Relaxed surfaces of NiTi11O24 (C2/m)

Miller indices refer to the conventional cell with roughly a = 10.2 Å, b = 11.3 Å, c = 15.1 Å, beta = 111.7°. A slab's termination, or an adsorbate's site, needn't be the most stable one. Unless it was free, the lattice is the bulk crystal's, which may come from another functional.

A (001) slab with H2O added as an adsorbate (2 H, 2 Ni, 49 O and 22 Ti atoms), relaxed in r2SCAN with the first 21 atoms held:
75
Lattice="7.615 0 0 -0.7941 7.5735 0 0 0 27.5464" pbc="T T F"
O 3.458 1.026 6.125
O 0.653 3.552 6.126
O 5.477 6.086 6.161
O 0.65 0.727 6.778
O 5.458 3.263 6.792
O 2.67 5.773 6.79
Ti 7.196 2.369 6.994
Ti 4.409 4.9 7.029
Ti 1.602 7.408 6.993
O 5.892 0.922 7.546
O 3.095 3.442 7.529
O 0.296 5.962 7.55
Ti 4.231 1.894 7.551
Ti 1.435 4.413 7.55
Ti 6.269 6.968 7.565
O 3.006 0.522 8.504
O 0.2 3.048 8.504
O 5.051 5.614 8.541
O 4.446 2.195 9.583
O 1.714 4.655 9.582
O 6.528 7.258 9.649
Ti 3.312 0.892 10.458
O 1.567 1.746 10.541
Ti 0.503 3.364 10.452
O 6.489 4.348 10.531
Ti 5.369 5.961 10.47
O 3.645 6.916 10.529
O 6.858 1.941 11.085
O 4.085 4.544 11.059
Ti 2.406 5.54 11.1
O 1.203 7.024 11.082
Ni 0.412 0.461 11.206
Ti 5.229 2.996 11.167
O 4.02 1.699 11.973
O 1.249 4.189 11.967
O 6.093 6.75 12.011
O 0.71 0.803 13.037
O 5.537 3.377 13.108
O 2.769 5.86 13.066
Ni 6.386 7.099 13.838
O 5.579 0.52 13.948
Ti 4.415 2.104 13.923
Ti 1.515 4.568 13.858
O 2.695 3.006 13.963
O -0.048 5.636 14.008
O 3.158 0.641 14.515
O 5.236 5.816 14.513
Ti 3.511 6.716 14.543
Ti 1.464 1.601 14.568
O 0.308 3.222 14.557
Ti 6.304 4.221 14.791
O 0.238 0.316 15.386
O 2.366 5.31 15.442
O 5.043 2.897 15.493
O 1.761 1.89 16.493
O 3.758 6.981 16.552
O 6.528 4.506 16.654
Ti 2.444 5.547 17.305
Ti 0.494 0.502 17.406
O 6.43 1.548 17.449
O 0.854 6.569 17.419
Ti 5.378 3.213 17.514
O 3.684 4.096 17.565
Ti 5.196 0.19 17.995
Ti 2.378 2.575 18.024
O 1.322 4.219 18.178
O 4.095 1.74 18.299
O 6.073 6.829 18.258
Ti -0.345 5.222 18.521
O 1.279 1.381 18.855
O 6.126 3.905 19.029
O 3.202 6.53 18.964
H 2.525 6.643 19.646
O 0.272 5.928 20.1
H 0.086 6.836 20.359

A (001) slab with H2O added as an adsorbate (2 H, 2 Ni, 49 O and 22 Ti atoms), relaxed in r2SCAN with the first 21 atoms held:
75
Lattice="7.615 0 0 -0.7941 7.5735 0 0 0 27.5464" pbc="T T F"
O 3.458 1.026 6.125
O 0.653 3.552 6.126
O 5.477 6.086 6.161
O 0.65 0.727 6.778
O 5.458 3.263 6.792
O 2.67 5.773 6.79
Ti 7.196 2.369 6.994
Ti 4.409 4.9 7.029
Ti 1.602 7.408 6.993
O 5.892 0.922 7.546
O 3.095 3.442 7.529
O 0.296 5.962 7.55
Ti 4.231 1.894 7.551
Ti 1.435 4.413 7.55
Ti 6.269 6.968 7.565
O 3.006 0.522 8.504
O 0.2 3.048 8.504
O 5.051 5.614 8.541
O 4.446 2.195 9.583
O 1.714 4.655 9.582
O 6.528 7.258 9.649
Ti 3.301 0.875 10.466
O 1.566 1.745 10.54
Ti 0.51 3.372 10.465
O 6.489 4.349 10.533
Ti 5.368 5.962 10.471
O 3.644 6.916 10.533
O 6.856 1.941 11.088
Ti 5.227 2.981 11.131
O 4.086 4.542 11.053
Ti 2.409 5.521 11.108
O 1.208 7.028 11.081
Ni 0.411 0.461 11.205
O 4.024 1.707 11.973
O 1.262 4.187 11.97
O 6.092 6.752 12.011
O 0.716 0.805 13.035
O 5.542 3.389 13.102
O 2.777 5.868 13.063
Ni 6.389 7.104 13.837
O 5.587 0.531 13.945
Ti 4.407 2.07 13.932
Ti 1.559 4.591 13.909
O 2.709 3.013 13.977
O -0.051 5.632 13.99
O 3.16 0.651 14.515
O 0.313 3.225 14.53
O 5.243 5.821 14.519
Ti 1.455 1.611 14.566
Ti 3.507 6.701 14.564
Ti 6.295 4.198 14.662
O 0.239 0.325 15.382
O 2.383 5.337 15.439
O 5.076 2.901 15.48
O 1.73 1.927 16.496
O 3.775 7.014 16.538
O 6.58 4.493 16.629
Ti 0.482 0.528 17.405
Ti 2.52 5.617 17.429
O 0.854 6.573 17.379
O 6.46 1.564 17.496
Ti 5.361 3.144 17.512
O 3.675 4.073 17.522
Ti 2.364 2.599 18.027
Ti 5.144 0.123 18.06
Ti -0.403 5.173 18.229
O 4.098 1.752 18.282
O 1.332 4.247 18.265
O 6.104 6.819 18.274
O 1.309 1.359 18.865
O 3.233 6.51 18.908
O 6.106 3.957 18.989
H 1.397 6.05 20.082
O 0.428 6.101 20.113
H 0.252 7.055 20.086

A (001) slab with H2O added as an adsorbate (2 H, 2 Ni, 49 O and 22 Ti atoms), relaxed in r2SCAN with the first 21 atoms held:
75
Lattice="7.615 0 0 -0.7941 7.5735 0 0 0 27.5464" pbc="T T F"
O 3.458 1.026 6.125
O 0.653 3.552 6.126
O 5.477 6.086 6.161
O 0.65 0.727 6.778
O 5.458 3.263 6.792
O 2.67 5.773 6.79
Ti 7.196 2.369 6.994
Ti 4.409 4.9 7.029
Ti 1.602 7.408 6.993
O 5.892 0.922 7.546
O 3.095 3.442 7.529
O 0.296 5.962 7.55
Ti 4.231 1.894 7.551
Ti 1.435 4.413 7.55
Ti 6.269 6.968 7.565
O 3.006 0.522 8.504
O 0.2 3.048 8.504
O 5.051 5.614 8.541
O 4.446 2.195 9.583
O 1.714 4.655 9.582
O 6.528 7.258 9.649
Ti 3.294 0.868 10.466
O 1.566 1.744 10.543
Ti 0.514 3.371 10.466
O 6.492 4.352 10.534
Ti 5.371 5.97 10.472
O 3.645 6.916 10.534
O 4.086 4.543 11.044
O 6.858 1.942 11.092
Ti 5.228 2.982 11.112
Ti 2.413 5.516 11.11
O 1.21 7.028 11.09
Ni 0.413 0.465 11.219
O 4.017 1.706 11.971
O 1.272 4.178 11.97
O 6.087 6.764 12.015
O 0.723 0.807 13.062
O 5.532 3.387 13.066
O 2.785 5.86 13.066
Ni 6.395 7.106 13.84
Ti 4.382 2.044 13.915
Ti 1.572 4.574 13.914
O 5.589 0.533 13.951
O 2.719 3.024 14.011
O -0.059 5.618 13.951
O 3.161 0.656 14.532
O 0.317 3.216 14.531
O 5.234 5.817 14.51
Ti 6.289 4.194 14.566
Ti 3.509 6.696 14.566
Ti 1.441 1.605 14.656
O 0.262 0.297 15.404
O 5.103 2.885 15.445
O 2.331 5.381 15.445
O 6.576 4.493 16.54
O 3.778 7.013 16.541
O 1.735 1.934 16.582
Ti 5.32 3.101 17.435
O 3.649 4.057 17.418
Ti 2.524 5.619 17.436
Ti 0.527 0.591 17.491
O 6.475 1.559 17.493
O 0.869 6.606 17.493
Ti 5.179 0.097 18.06
Ti -0.45 5.165 18.061
Ti 2.385 2.653 18.192
O 4.125 1.739 18.268
O 1.293 4.29 18.273
O 6.124 6.806 18.295
O 1.275 1.424 18.944
O 6.042 3.987 18.91
O 3.326 6.435 18.909
O 3.162 3.515 20.131
H 4.13 3.463 20.115
H 2.983 4.467 20.133

A (001) slab with NH3 added as an adsorbate (3 H, 1 N, 2 Ni, 48 O and 22 Ti atoms), relaxed in r2SCAN with the first 21 atoms held:
76
Lattice="7.615 0 0 -0.7941 7.5735 0 0 0 27.5464" pbc="T T F"
O 3.458 1.026 6.125
O 0.653 3.552 6.126
O 5.477 6.086 6.161
O 0.65 0.727 6.778
O 5.458 3.263 6.792
O 2.67 5.773 6.79
Ti 7.196 2.369 6.994
Ti 4.409 4.9 7.029
Ti 1.602 7.408 6.993
O 5.892 0.922 7.546
O 3.095 3.442 7.529
O 0.296 5.962 7.55
Ti 4.231 1.894 7.551
Ti 1.435 4.413 7.55
Ti 6.269 6.968 7.565
O 3.006 0.522 8.504
O 0.2 3.048 8.504
O 5.051 5.614 8.541
O 4.446 2.195 9.583
O 1.714 4.655 9.582
O 6.528 7.258 9.649
Ti 3.312 0.892 10.459
O 1.567 1.746 10.54
Ti 0.505 3.365 10.452
O 6.49 4.349 10.533
Ti 5.369 5.96 10.47
O 3.644 6.915 10.53
O 6.858 1.942 11.084
O 4.086 4.545 11.058
Ti 2.405 5.54 11.101
O 1.203 7.023 11.083
Ni 0.411 0.461 11.205
Ti 5.229 2.994 11.165
O 4.021 1.699 11.973
O 1.251 4.187 11.968
O 6.091 6.754 12.011
O 0.71 0.805 13.036
O 5.537 3.377 13.106
O 2.77 5.857 13.069
Ni 6.388 7.1 13.837
Ti 4.419 2.106 13.926
Ti 1.518 4.571 13.861
O 5.585 0.525 13.954
O 2.699 3.011 13.968
O -0.048 5.634 14
O 3.16 0.642 14.502
O 5.235 5.818 14.505
Ti 3.513 6.72 14.543
Ti 1.467 1.604 14.561
O 0.309 3.221 14.556
Ti 6.306 4.223 14.785
O 0.255 0.307 15.389
O 2.358 5.323 15.45
O 5.044 2.896 15.494
O 1.778 1.885 16.484
O 3.759 6.997 16.545
O 6.524 4.518 16.642
Ti 2.46 5.545 17.315
Ti 0.503 0.523 17.4
O 6.446 1.569 17.442
Ti 5.408 3.23 17.515
O 0.869 6.59 17.48
O 3.71 4.114 17.577
Ti 5.201 0.206 17.984
Ti 2.393 2.585 18.01
O 1.334 4.22 18.149
O 6.078 6.847 18.234
O 4.112 1.753 18.3
Ti -0.335 5.258 18.528
O 1.291 1.412 18.854
O 6.175 3.907 19.035
O 3.228 6.535 18.97
H 2.523 6.667 19.623
N 0.234 5.963 20.223
H 0.217 6.958 20.415
H 0.143 5.441 21.085

A (001) slab with NH3 added as an adsorbate (3 H, 1 N, 2 Ni, 48 O and 22 Ti atoms), relaxed in r2SCAN with the first 21 atoms held:
76
Lattice="7.615 0 0 -0.7941 7.5735 0 0 0 27.5464" pbc="T T F"
O 3.458 1.026 6.125
O 0.653 3.552 6.126
O 5.477 6.086 6.161
O 0.65 0.727 6.778
O 5.458 3.263 6.792
O 2.67 5.773 6.79
Ti 7.196 2.369 6.994
Ti 4.409 4.9 7.029
Ti 1.602 7.408 6.993
O 5.892 0.922 7.546
O 3.095 3.442 7.529
O 0.296 5.962 7.55
Ti 4.231 1.894 7.551
Ti 1.435 4.413 7.55
Ti 6.269 6.968 7.565
O 3.006 0.522 8.504
O 0.2 3.048 8.504
O 5.051 5.614 8.541
O 4.446 2.195 9.583
O 1.714 4.655 9.582
O 6.528 7.258 9.649
Ti 3.302 0.875 10.466
O 1.565 1.744 10.539
Ti 0.51 3.373 10.466
O 6.49 4.35 10.534
Ti 5.368 5.963 10.472
O 3.644 6.916 10.535
O 6.856 1.941 11.087
Ti 5.226 2.982 11.129
O 4.086 4.542 11.05
Ti 2.407 5.52 11.107
O 1.208 7.028 11.083
Ni 0.41 0.461 11.204
O 4.023 1.709 11.973
O 1.264 4.186 11.972
O 6.09 6.755 12.013
O 0.716 0.807 13.032
O 5.543 3.391 13.098
O 2.782 5.864 13.064
Ni 6.393 7.107 13.841
O 5.594 0.537 13.949
Ti 4.411 2.075 13.932
Ti 1.564 4.593 13.915
O 2.715 3.022 13.986
O -0.048 5.634 13.986
O 3.162 0.652 14.498
O 0.316 3.225 14.53
O 5.245 5.825 14.519
Ti 1.456 1.608 14.56
Ti 3.51 6.706 14.557
Ti 6.299 4.202 14.656
O 0.258 0.322 15.39
O 2.377 5.356 15.449
O 5.08 2.905 15.479
O 1.757 1.926 16.489
O 3.777 7.041 16.528
O 6.586 4.507 16.612
Ti 0.504 0.566 17.431
Ti 2.548 5.64 17.439
O 0.88 6.608 17.447
O 6.485 1.594 17.496
Ti 5.386 3.171 17.509
O 3.705 4.107 17.525
Ti 5.164 0.152 18.039
Ti 2.393 2.627 18.003
O 1.352 4.263 18.23
Ti -0.379 5.204 18.207
O 4.122 1.78 18.282
O 6.115 6.843 18.259
O 1.318 1.431 18.868
O 3.281 6.535 18.907
O 6.129 3.98 18.987
H 1.331 6.237 20.142
N 0.357 5.953 20.234
H -0.164 6.765 20.543
H 0.295 5.238 20.948

A (001) slab (2 Ni, 48 O and 22 Ti atoms), relaxed in r2SCAN with the first 21 atoms held:
72
Lattice="7.615 0 0 -0.7941 7.5735 0 0 0 27.5464" pbc="T T F"
O 3.458 1.026 6.125
O 0.653 3.552 6.126
O 5.477 6.086 6.161
O 0.65 0.727 6.778
O 5.458 3.263 6.792
O 2.67 5.773 6.79
Ti 7.196 2.369 6.994
Ti 4.409 4.9 7.029
Ti 1.602 7.408 6.993
O 5.892 0.922 7.546
O 3.095 3.442 7.529
O 0.296 5.962 7.55
Ti 4.231 1.894 7.551
Ti 1.435 4.413 7.55
Ti 6.269 6.968 7.565
O 3.006 0.522 8.504
O 0.2 3.048 8.504
O 5.051 5.614 8.541
O 4.446 2.195 9.583
O 1.714 4.655 9.582
O 6.528 7.258 9.649
Ti 3.298 0.869 10.47
O 1.566 1.744 10.536
Ti 0.514 3.375 10.47
O 6.492 4.352 10.537
Ti 5.367 5.966 10.474
O 3.645 6.916 10.536
O 4.086 4.542 11.046
O 6.858 1.941 11.086
Ti 5.226 2.977 11.113
Ti 2.409 5.513 11.112
O 1.209 7.027 11.085
Ni 0.411 0.462 11.204
O 4.022 1.708 11.974
O 1.274 4.183 11.973
O 6.086 6.764 12.015
O 0.726 0.811 13.033
O 5.539 3.391 13.074
O 2.79 5.868 13.074
Ni 6.401 7.113 13.844
Ti 4.401 2.062 13.935
Ti 1.586 4.599 13.935
O 5.602 0.547 13.962
O 2.726 3.032 14.002
O -0.045 5.634 13.963
O 3.167 0.659 14.512
O 0.32 3.223 14.511
O 5.246 5.83 14.511
Ti 1.444 1.609 14.574
Ti 6.297 4.199 14.578
Ti 3.514 6.706 14.577
O 0.281 0.319 15.399
O 5.098 2.921 15.465
O 2.368 5.38 15.465
O 1.761 1.961 16.507
O 6.612 4.526 16.545
O 3.808 7.051 16.545
Ti 0.542 0.607 17.484
O 6.516 1.613 17.499
Ti 5.377 3.163 17.497
O 3.717 4.132 17.521
Ti 2.58 5.683 17.497
O 0.919 6.653 17.498
Ti 2.404 2.674 18.018
Ti 5.211 0.166 18.055
Ti -0.383 5.205 18.055
O 4.142 1.801 18.257
O 1.354 4.312 18.257
O 6.163 6.848 18.273
O 1.336 1.488 18.888
O 6.159 4.022 18.923
O 3.352 6.55 18.923
